Relaxed structures: I4/mmm SnF4(001) on Fd-3m ZnAl2O4(100)

2 cells of SnF4(001) on 1 of ZnAl2O4(100), with [1-10] along [011]; the film is strained by −0.8% and −0.8% in the plane and +0.5% along its normal. The learned potential PET-MAD placed the film on the substrate, for up to three pairs of terminations. DFT then relaxed up to 6 Å on each side of the interface, with the rest of the substrate held and the rest of the film rigid, and the same atoms of each slab alone.

The interface (18 Al, 40 F, 36 O, 10 Sn and 9 Zn atoms), relaxed in r2SCAN+rVV10:
113
Lattice="5.7 0 0 0 5.7 0 0 0 51.84" pbc="T T F"
O 1.256 3.025 6.764
O 4.094 4.468 7.273
Al 5.627 3.745 7.439
Zn 2.728 3.066 7.905
O 5.605 1.133 8.942
Al 4.187 5.598 9.001
O 2.794 1.261 9.085
O 0.087 4.39 9.098
Al 1.339 0.063 9.312
O 2.712 4.457 9.329
Zn 5.699 2.673 10.149
O 4.083 0.008 11.005
O 1.557 0.072 11.116
Al 2.865 1.448 11.13
Al 2.824 4.29 11.167
O 1.567 2.847 11.275
O 4.112 2.855 11.257
Zn 5.629 0.003 12.176
O 2.85 1.587 13.057
O 2.85 4.113 13.057
Al 1.425 2.85 13.172
Al 4.275 2.85 13.172
O 0 1.587 13.286
O 0 4.113 13.286
Zn 2.85 0 14.179
O 1.263 2.85 15.072
O 4.437 2.85 15.072
Al 0 1.425 15.187
Al 0 4.275 15.187
O 1.263 0 15.301
O 4.437 0 15.301
Zn 2.85 2.85 16.195
O 0 1.263 17.088
O 0 4.437 17.088
Al 1.425 0 17.202
Al 4.275 0 17.202
O 2.85 1.263 17.317
O 2.85 4.437 17.317
Zn 0 2.85 18.21
O 1.587 0 19.103
O 4.113 0 19.103
Al 2.85 1.425 19.217
Al 2.85 4.275 19.217
O 1.587 2.85 19.332
O 4.113 2.85 19.332
Zn 5.697 0.048 20.216
O 2.851 1.583 21.14
O 2.852 4.125 21.128
Al 1.43 2.85 21.229
Al 4.277 2.85 21.227
O 0.012 4.123 21.273
O 0.013 1.605 21.365
Zn 2.9 0.004 22.313
O 1.236 2.912 23.115
Al 5.69 4.358 23.1
O 4.452 2.921 23.157
O 4.544 0.019 23.269
Al 5.668 1.45 23.324
O 1.308 5.647 23.531
Zn 2.842 2.999 24.188
F 0.22 1.523 25.105
Al 1.609 0.087 25.369
O 2.742 1.503 25.489
O 2.492 4.21 25.684
F 5.642 4.885 25.776
Sn 2.553 2.679 27.069
F 1.394 0.447 27.261
F 4.4 1.116 27.463
F 0.774 3.499 27.695
F 3.959 3.906 27.846
Sn 5.411 5.215 27.814
F 2.488 2.128 28.892
F 5.384 2.329 29.717
F 2.581 5.136 29.705
F 5.516 5.265 29.698
F 1.139 0.891 31.594
F 3.99 0.893 31.594
Sn 5.416 2.319 31.595
F 1.14 3.743 31.594
F 3.989 3.741 31.594
Sn 2.566 5.169 31.595
F 2.564 2.318 33.512
F 5.415 2.316 33.497
F 2.565 5.166 33.497
F 5.415 5.168 33.512
F 1.14 0.893 35.414
F 3.989 0.891 35.414
Sn 2.566 2.319 35.416
F 1.139 3.741 35.414
F 3.99 3.743 35.414
Sn 5.416 5.169 35.416
F 2.565 2.316 37.318
F 5.415 2.318 37.332
F 2.564 5.168 37.332
F 5.415 5.166 37.318
F 1.139 0.891 39.235
F 3.99 0.893 39.234
Sn 5.416 2.319 39.236
F 1.14 3.743 39.234
F 3.989 3.741 39.235
Sn 2.566 5.169 39.236
F 5.414 2.316 41.129
F 2.564 5.166 41.129
F 2.564 2.316 41.26
F 5.414 5.166 41.26
F 1.143 0.885 43.169
F 3.993 0.888 43.167
Sn 2.567 2.311 43.153
F 1.143 3.738 43.167
F 3.993 3.735 43.169
Sn 5.417 5.161 43.153
F 2.56 2.312 45.031
F 5.41 5.162 45.031

The strained slab of I4/mmm SnF4(001) alone (40 F and 10 Sn atoms), relaxed in r2SCAN+rVV10:
50
Lattice="5.7 0 0 0 5.7 0 0 0 33.6" pbc="T T F"
F 2.572 2.324 7.223
F 5.43 5.18 7.216
F 3.846 0.747 9.062
F 0.997 1.057 9.068
Sn 2.576 2.326 9.095
F 4.157 3.596 9.061
F 1.307 3.906 9.066
Sn 5.427 5.176 9.087
F 2.577 2.329 10.983
F 5.423 5.177 10.977
F 5.425 2.329 11.123
F 2.574 5.181 11.122
F 1.147 0.906 13.011
F 3.999 0.908 13.011
Sn 5.425 2.333 13.012
F 1.149 3.758 13.011
F 3.998 3.756 13.011
Sn 2.575 5.183 13.012
F 2.573 2.332 14.929
F 5.423 2.33 14.915
F 2.573 5.181 14.915
F 5.423 5.182 14.929
F 1.149 0.908 16.831
F 3.998 0.906 16.832
Sn 2.575 2.333 16.833
F 1.147 3.756 16.832
F 3.999 3.758 16.831
Sn 5.425 5.183 16.833
F 2.573 2.33 18.735
F 5.423 2.332 18.75
F 2.573 5.182 18.75
F 5.423 5.181 18.735
F 1.147 0.906 20.652
F 3.999 0.908 20.652
Sn 5.425 2.333 20.653
F 1.149 3.758 20.652
F 3.998 3.756 20.652
Sn 2.575 5.183 20.653
F 5.423 2.33 22.547
F 2.573 5.181 22.547
F 2.572 2.33 22.678
F 5.423 5.18 22.678
F 1.152 0.899 24.586
F 4.002 0.903 24.584
Sn 2.576 2.325 24.57
F 4.002 3.75 24.586
F 1.152 3.753 24.584
Sn 5.426 5.175 24.57
F 2.569 2.327 26.448
F 5.419 5.177 26.448

The interface (18 Al, 40 F, 36 O, 10 Sn and 9 Zn atoms), relaxed in r2SCAN+rVV10:
113
Lattice="5.7 0 0 0 5.7 0 0 0 51.84" pbc="T T F"
O 1.222 3.282 6.741
O 4.199 5.044 7.232
Al 5.586 4.091 7.321
Zn 2.373 2.898 8.128
O 5.65 1.139 9.035
Al 4.188 5.674 8.954
O 0.074 4.367 9.096
O 2.756 1.27 9.161
O 2.735 4.435 9.322
Al 1.321 0.015 9.381
Zn 5.686 2.701 10.163
O 4.08 0.008 11.024
O 1.575 0.033 11.169
Al 2.866 1.433 11.187
Al 2.852 4.278 11.187
O 1.579 2.838 11.295
O 4.114 2.848 11.287
Zn 5.621 0 12.201
O 2.85 1.587 13.085
O 2.85 4.113 13.085
Al 1.425 2.85 13.2
Al 4.275 2.85 13.2
O 0 1.587 13.315
O 0 4.113 13.315
Zn 2.85 0 14.208
O 1.263 2.85 15.101
O 4.437 2.85 15.101
Al 0 1.425 15.215
Al 0 4.275 15.215
O 1.263 0 15.33
O 4.437 0 15.33
Zn 2.85 2.85 16.223
O 0 1.263 17.116
O 0 4.437 17.116
Al 1.425 0 17.231
Al 4.275 0 17.231
O 2.85 1.263 17.345
O 2.85 4.437 17.345
Zn 0 2.85 18.238
O 1.587 0 19.131
O 4.113 0 19.131
Al 2.85 1.425 19.246
Al 2.85 4.275 19.246
O 1.587 2.85 19.36
O 4.113 2.85 19.36
Zn 5.699 5.681 20.263
O 2.86 1.582 21.157
Al 4.289 2.862 21.25
O 2.856 4.115 21.153
Al 1.429 2.846 21.258
O 0.004 1.586 21.357
O 0.023 4.101 21.386
Zn 2.938 5.688 22.29
O 1.27 2.815 23.137
Al 5.673 1.378 23.239
O 4.439 2.849 23.184
Al 0.021 4.27 23.348
O 4.551 5.666 23.301
O 1.332 0.038 23.503
Zn 2.892 2.642 24.208
F 5.38 1.503 25.183
O 0.5 4.185 25.251
Al 1.648 5.603 25.301
F 3.129 4.617 25.532
O 2.133 1.616 25.593
Sn 0.707 2.681 26.558
F 1.537 5.501 27.171
F 4.102 0.888 27.279
F 4.961 3.847 27.535
F 2.397 3.261 27.692
Sn 3.366 4.96 27.851
F 0.512 1.787 28.222
F 3.665 2.12 29.726
F 0.844 4.926 29.714
F 3.577 5.003 29.732
F 2.252 0.68 31.602
F 5.1 0.678 31.603
Sn 3.677 2.105 31.604
F 2.25 3.528 31.603
F 5.101 3.53 31.602
Sn 0.827 4.955 31.604
F 0.826 2.105 33.521
F 3.676 2.103 33.506
F 0.826 4.953 33.506
F 3.676 4.955 33.521
F 2.25 0.678 35.423
F 5.101 0.68 35.423
Sn 0.827 2.105 35.424
F 2.252 3.53 35.423
F 5.1 3.528 35.423
Sn 3.677 4.955 35.424
F 0.826 2.103 37.326
F 3.676 2.105 37.341
F 0.826 4.955 37.341
F 3.676 4.953 37.326
F 2.252 0.68 39.243
F 5.1 0.678 39.243
Sn 3.677 2.105 39.245
F 2.25 3.528 39.243
F 5.101 3.53 39.243
Sn 0.827 4.955 39.245
F 3.676 2.103 41.138
F 0.826 4.953 41.138
F 0.825 2.103 41.269
F 3.675 4.953 41.269
F 2.255 0.675 43.176
F 5.104 0.672 43.177
Sn 0.829 2.098 43.161
F 2.254 3.522 43.177
F 5.105 3.525 43.176
Sn 3.679 4.948 43.161
F 0.822 2.099 45.04
F 3.671 4.949 45.04
